Relaxed structures: Pm-3m RbAu(100) on P3121 Te(10-10)

6 cells of RbAu(100) on 4 of Te(10-10), with [011] along [0001]; the film is strained by +4.1% and +4.0% in the plane and −3.8% along its normal. The learned potential PET-MAD placed the film on the substrate, for up to three pairs of terminations. DFT then relaxed up to 6 Å on each side of the interface, with the rest of the substrate held and the rest of the film rigid, and the same atoms of each slab alone.

The interface (36 Au, 36 Rb and 72 Te atoms), relaxed in r2SCAN+rVV10:
144
Lattice="0 5.9503 0 -17.8663 0 0 0 0 60.48" pbc="T T F"
Te -15.118 5.838 7.721
Te -10.651 5.838 7.721
Te -6.184 5.838 7.721
Te -1.718 5.838 7.721
Te -16.798 1.902 8.633
Te -12.331 1.902 8.633
Te -7.864 1.902 8.633
Te -3.398 1.902 8.633
Te -15.049 3.876 9.745
Te -10.583 3.876 9.745
Te -6.116 3.876 9.745
Te -1.65 3.876 9.745
Te -17.294 5.936 11.641
Te -12.827 5.936 11.641
Te -8.361 5.936 11.641
Te -3.894 5.936 11.641
Te -14.585 1.983 12.655
Te -10.118 1.983 12.655
Te -5.651 1.983 12.655
Te -1.185 1.983 12.655
Te -17.274 3.967 13.681
Te -12.807 3.967 13.681
Te -8.341 3.967 13.681
Te -3.874 3.967 13.681
Te -15.041 0 15.497
Te -10.574 0 15.497
Te -6.107 0 15.497
Te -1.641 0 15.497
Te -16.818 1.983 16.523
Te -12.351 1.983 16.523
Te -7.885 1.983 16.523
Te -3.418 1.983 16.523
Te -15.041 3.967 17.549
Te -10.574 3.967 17.549
Te -6.107 3.967 17.549
Te -1.641 3.967 17.549
Te -17.274 0 19.365
Te -12.807 0 19.365
Te -8.341 0 19.365
Te -3.874 0 19.365
Te -14.585 1.983 20.391
Te -10.118 1.983 20.391
Te -5.651 1.983 20.391
Te -1.185 1.983 20.391
Te -17.274 3.967 21.417
Te -12.807 3.967 21.417
Te -8.341 3.967 21.417
Te -3.874 3.967 21.417
Te -15.041 0 23.233
Te -10.574 0 23.233
Te -6.107 0 23.233
Te -1.641 0 23.233
Te -16.818 1.983 24.259
Te -12.351 1.983 24.259
Te -7.885 1.983 24.259
Te -3.418 1.983 24.259
Te -14.987 3.958 25.25
Te -10.558 4.005 25.258
Te -5.92 4.194 25.43
Te -1.557 3.888 25.453
Te -8.031 0.381 26.759
Te -3.768 5.922 26.869
Te -17.367 5.931 27.031
Te -12.246 0.395 27.477
Te -5.495 1.953 27.978
Te -1.29 1.837 28.161
Te -9.527 2.372 28.334
Te -13.916 2.448 28.429
Te -7.531 4.348 28.946
Te -3.731 3.89 29.149
Au -15.392 0.562 29.362
Te -17.025 4.498 29.502
Te -11.563 4.914 29.835
Au -9.243 0.333 30.19
Au -2.717 1.844 30.719
Rb -5.694 0.572 31.452
Rb -12.098 1.849 31.596
Rb -17.375 1.639 31.806
Rb -14.441 4.512 31.995
Rb -2.003 4.764 32.031
Rb -8.374 3.334 32.103
Au -9.309 0.341 32.961
Au -2.879 1.767 33.472
Au -5.11 3.696 33.453
Au -11.325 4.502 33.785
Au -14.51 1.454 33.959
Au -17.221 4.416 34.025
Rb -17.362 1.407 35.778
Rb -11.407 1.407 35.778
Rb -5.451 1.407 35.778
Rb -14.384 4.382 35.778
Rb -8.429 4.382 35.778
Rb -2.473 4.382 35.778
Au -14.384 1.407 37.724
Au -8.429 1.407 37.724
Au -2.473 1.407 37.724
Au -17.362 4.382 37.724
Au -11.407 4.382 37.724
Au -5.451 4.382 37.724
Rb -17.362 1.407 39.67
Rb -11.407 1.407 39.67
Rb -5.451 1.407 39.67
Rb -14.384 4.382 39.67
Rb -8.429 4.382 39.67
Rb -2.473 4.382 39.67
Au -14.384 1.407 41.616
Au -8.429 1.407 41.616
Au -2.473 1.407 41.616
Au -17.362 4.382 41.616
Au -11.407 4.382 41.616
Au -5.451 4.382 41.616
Rb -17.362 1.407 43.562
Rb -11.407 1.407 43.562
Rb -5.451 1.407 43.562
Rb -14.384 4.382 43.562
Rb -8.429 4.382 43.562
Rb -2.473 4.382 43.562
Au -14.384 1.407 45.508
Au -8.429 1.407 45.508
Au -2.473 1.407 45.508
Au -17.362 4.382 45.508
Au -11.407 4.382 45.508
Au -5.451 4.382 45.508
Rb -17.362 1.407 47.454
Rb -11.407 1.407 47.454
Rb -5.451 1.407 47.454
Rb -14.384 4.382 47.454
Rb -8.429 4.382 47.454
Rb -2.473 4.382 47.454
Au -17.366 4.382 49.318
Au -11.411 4.382 49.318
Au -5.455 4.382 49.318
Au -14.387 1.407 49.4
Au -8.431 1.407 49.4
Au -2.476 1.407 49.4
Rb -17.365 1.403 51.302
Rb -11.409 1.403 51.302
Rb -5.454 1.403 51.302
Rb -14.384 4.379 51.305
Rb -8.429 4.379 51.305
Rb -2.473 4.379 51.305
Au -17.364 4.379 52.747
Au -11.408 4.379 52.747
Au -5.453 4.379 52.747

The strained slab of Pm-3m RbAu(100) alone (36 Au and 36 Rb atoms), relaxed in r2SCAN+rVV10:
72
Lattice="0 5.9503 0 -17.8663 0 0 0 0 35.84" pbc="T T F"
Au -8.359 1.375 6.849
Au -14.311 1.378 6.853
Au -2.404 1.367 6.851
Rb -17.292 1.372 8.21
Rb -11.335 1.371 8.213
Rb -5.381 1.372 8.212
Rb -2.404 4.344 8.214
Rb -14.313 4.352 8.215
Rb -8.36 4.35 8.213
Au -14.313 1.376 10.122
Au -8.358 1.375 10.125
Au -2.402 1.371 10.123
Au -17.291 4.348 10.113
Au -11.335 4.347 10.115
Au -5.381 4.347 10.114
Rb -17.29 1.374 12.081
Rb -11.334 1.374 12.081
Rb -5.379 1.374 12.081
Rb -14.312 4.349 12.081
Rb -8.357 4.349 12.081
Rb -2.401 4.349 12.081
Au -14.312 1.374 14.027
Au -8.357 1.374 14.027
Au -2.401 1.374 14.027
Au -17.29 4.349 14.027
Au -11.334 4.349 14.027
Au -5.379 4.349 14.027
Rb -17.29 1.374 15.973
Rb -11.334 1.374 15.973
Rb -5.379 1.374 15.973
Rb -14.312 4.349 15.973
Rb -8.357 4.349 15.973
Rb -2.401 4.349 15.973
Au -14.312 1.374 17.919
Au -8.357 1.374 17.919
Au -2.401 1.374 17.919
Au -17.29 4.349 17.919
Au -11.334 4.349 17.919
Au -5.379 4.349 17.919
Rb -17.29 1.374 19.865
Rb -11.334 1.374 19.865
Rb -5.379 1.374 19.865
Rb -14.312 4.349 19.865
Rb -8.357 4.349 19.865
Rb -2.401 4.349 19.865
Au -14.312 1.374 21.811
Au -8.357 1.374 21.811
Au -2.401 1.374 21.811
Au -17.29 4.349 21.811
Au -11.334 4.349 21.811
Au -5.379 4.349 21.811
Rb -17.29 1.374 23.757
Rb -11.334 1.374 23.757
Rb -5.379 1.374 23.757
Rb -14.312 4.349 23.757
Rb -8.357 4.349 23.757
Rb -2.401 4.349 23.757
Au -17.294 4.349 25.621
Au -11.338 4.349 25.621
Au -5.383 4.349 25.621
Au -14.315 1.374 25.704
Au -8.359 1.374 25.704
Au -2.404 1.374 25.704
Rb -17.292 1.37 27.605
Rb -11.337 1.37 27.605
Rb -5.381 1.37 27.605
Rb -14.312 4.346 27.608
Rb -8.356 4.346 27.608
Rb -2.401 4.346 27.608
Au -17.291 4.346 29.05
Au -11.336 4.346 29.05
Au -5.38 4.346 29.05

The interface (36 Au, 36 Rb and 72 Te atoms), relaxed in r2SCAN+rVV10:
144
Lattice="0 5.9503 0 -17.8663 0 0 0 0 60.48" pbc="T T F"
Te -15.118 5.838 7.264
Te -10.651 5.838 7.264
Te -6.184 5.838 7.264
Te -1.718 5.838 7.264
Te -16.798 1.902 8.177
Te -12.331 1.902 8.177
Te -7.864 1.902 8.177
Te -3.398 1.902 8.177
Te -15.049 3.876 9.289
Te -10.583 3.876 9.289
Te -6.116 3.876 9.289
Te -1.65 3.876 9.289
Te -17.294 5.936 11.185
Te -12.827 5.936 11.185
Te -8.361 5.936 11.185
Te -3.894 5.936 11.185
Te -14.585 1.983 12.198
Te -10.118 1.983 12.198
Te -5.651 1.983 12.198
Te -1.185 1.983 12.198
Te -17.274 3.967 13.224
Te -12.807 3.967 13.224
Te -8.341 3.967 13.224
Te -3.874 3.967 13.224
Te -15.041 0 15.04
Te -10.574 0 15.04
Te -6.107 0 15.04
Te -1.641 0 15.04
Te -16.818 1.983 16.067
Te -12.351 1.983 16.067
Te -7.885 1.983 16.067
Te -3.418 1.983 16.067
Te -15.041 3.967 17.093
Te -10.574 3.967 17.093
Te -6.107 3.967 17.093
Te -1.641 3.967 17.093
Te -17.274 0 18.909
Te -12.807 0 18.909
Te -8.341 0 18.909
Te -3.874 0 18.909
Te -14.585 1.983 19.935
Te -10.118 1.983 19.935
Te -5.651 1.983 19.935
Te -1.185 1.983 19.935
Te -17.274 3.967 20.961
Te -12.807 3.967 20.961
Te -8.341 3.967 20.961
Te -3.874 3.967 20.961
Te -15.041 0 22.777
Te -10.574 0 22.777
Te -6.107 0 22.777
Te -1.641 0 22.777
Te -16.818 1.983 23.803
Te -12.351 1.983 23.803
Te -7.885 1.983 23.803
Te -3.418 1.983 23.803
Te -15.046 3.993 24.815
Te -10.542 3.982 24.83
Te -6.088 3.958 24.804
Te -1.706 3.994 24.798
Te -8.279 5.887 26.483
Te -12.713 0.027 26.624
Te -17.207 0.081 26.653
Te -9.981 1.928 27.634
Te -1.084 2.034 27.738
Te -14.456 2.051 27.659
Te -3.814 4.987 28.191
Te -5.483 1.196 28.446
Te -8.113 3.86 28.449
Te -17.243 4.03 28.674
Te -12.735 4.031 28.679
Te -4.239 2.942 30.532
Rb -1.696 0.291 30.822
Rb -8.393 0.698 30.768
Rb -14.402 0.555 30.965
Au -4.987 1.012 32.304
Au -8.341 3.68 32.492
Au -11.33 0.742 32.568
Au -14.378 3.589 32.807
Au -2.659 3.649 32.771
Au -17.152 0.775 33.045
Rb -11.297 3.712 34.116
Rb -5.532 3.796 34.233
Rb -17.321 3.732 34.3
Rb -8.364 0.739 34.357
Rb -14.182 0.687 34.508
Rb -2.397 0.723 34.466
Au -17.279 0.734 36.142
Au -11.324 0.734 36.142
Au -5.368 0.734 36.142
Au -14.302 3.709 36.142
Au -8.346 3.709 36.142
Au -2.391 3.709 36.142
Rb -14.302 0.734 38.088
Rb -8.346 0.734 38.088
Rb -2.391 0.734 38.088
Rb -17.279 3.709 38.088
Rb -11.324 3.709 38.088
Rb -5.368 3.709 38.088
Au -17.279 0.734 40.034
Au -11.324 0.734 40.034
Au -5.368 0.734 40.034
Au -14.302 3.709 40.034
Au -8.346 3.709 40.034
Au -2.391 3.709 40.034
Rb -14.302 0.734 41.98
Rb -8.346 0.734 41.98
Rb -2.391 0.734 41.98
Rb -17.279 3.709 41.98
Rb -11.324 3.709 41.98
Rb -5.368 3.709 41.98
Au -17.279 0.734 43.926
Au -11.324 0.734 43.926
Au -5.368 0.734 43.926
Au -14.302 3.709 43.926
Au -8.346 3.709 43.926
Au -2.391 3.709 43.926
Rb -14.302 0.734 45.872
Rb -8.346 0.734 45.872
Rb -2.391 0.734 45.872
Rb -17.279 3.709 45.872
Rb -11.324 3.709 45.872
Rb -5.368 3.709 45.872
Au -17.279 0.734 47.818
Au -11.324 0.734 47.818
Au -5.368 0.734 47.818
Au -14.302 3.709 47.818
Au -8.346 3.709 47.818
Au -2.391 3.709 47.818
Rb -17.275 3.708 49.55
Rb -11.319 3.708 49.55
Rb -5.364 3.708 49.55
Rb -14.303 0.736 49.801
Rb -8.347 0.736 49.801
Rb -2.392 0.736 49.801
Au -17.282 0.724 51.453
Au -11.327 0.724 51.453
Au -5.371 0.724 51.453
Au -14.296 3.717 51.456
Au -8.341 3.717 51.456
Au -2.386 3.717 51.456
Rb -17.266 3.69 53.188
Rb -11.311 3.69 53.188
Rb -5.355 3.69 53.188

The strained slab of Pm-3m RbAu(100) alone (36 Au and 36 Rb atoms), relaxed in r2SCAN+rVV10:
72
Lattice="0 5.9503 0 -17.8663 0 0 0 0 35.84" pbc="T T F"
Rb -14.266 0.706 6.757
Rb -8.307 0.708 6.757
Rb -2.355 0.705 6.758
Au -17.244 0.719 8.417
Au -11.289 0.718 8.414
Au -5.333 0.72 8.423
Au -14.278 3.683 8.423
Au -8.322 3.684 8.422
Au -2.369 3.683 8.423
Rb -17.255 3.693 10.068
Rb -11.298 3.691 10.068
Rb -5.343 3.693 10.071
Rb -14.271 0.713 10.351
Rb -8.319 0.713 10.351
Rb -2.361 0.715 10.352
Au -17.252 0.716 12.082
Au -11.297 0.716 12.082
Au -5.341 0.716 12.082
Au -14.274 3.691 12.082
Au -8.319 3.691 12.082
Au -2.363 3.691 12.082
Rb -14.274 0.716 14.029
Rb -8.319 0.716 14.029
Rb -2.363 0.716 14.029
Rb -17.252 3.691 14.029
Rb -11.297 3.691 14.029
Rb -5.341 3.691 14.029
Au -17.252 0.716 15.975
Au -11.297 0.716 15.975
Au -5.341 0.716 15.975
Au -14.274 3.691 15.975
Au -8.319 3.691 15.975
Au -2.363 3.691 15.975
Rb -14.274 0.716 17.921
Rb -8.319 0.716 17.921
Rb -2.363 0.716 17.921
Rb -17.252 3.691 17.921
Rb -11.297 3.691 17.921
Rb -5.341 3.691 17.921
Au -17.252 0.716 19.867
Au -11.297 0.716 19.867
Au -5.341 0.716 19.867
Au -14.274 3.691 19.867
Au -8.319 3.691 19.867
Au -2.363 3.691 19.867
Rb -14.274 0.716 21.813
Rb -8.319 0.716 21.813
Rb -2.363 0.716 21.813
Rb -17.252 3.691 21.813
Rb -11.297 3.691 21.813
Rb -5.341 3.691 21.813
Au -17.252 0.716 23.759
Au -11.297 0.716 23.759
Au -5.341 0.716 23.759
Au -14.274 3.691 23.759
Au -8.319 3.691 23.759
Au -2.363 3.691 23.759
Rb -17.248 3.689 25.49
Rb -11.292 3.689 25.49
Rb -5.337 3.689 25.49
Rb -14.275 0.718 25.742
Rb -8.32 0.718 25.742
Rb -2.365 0.718 25.742
Au -17.255 0.705 27.393
Au -11.3 0.705 27.393
Au -5.344 0.705 27.393
Au -14.269 3.699 27.396
Au -8.314 3.699 27.396
Au -2.358 3.699 27.396
Rb -17.239 3.671 29.129
Rb -11.283 3.671 29.129
Rb -5.328 3.671 29.129
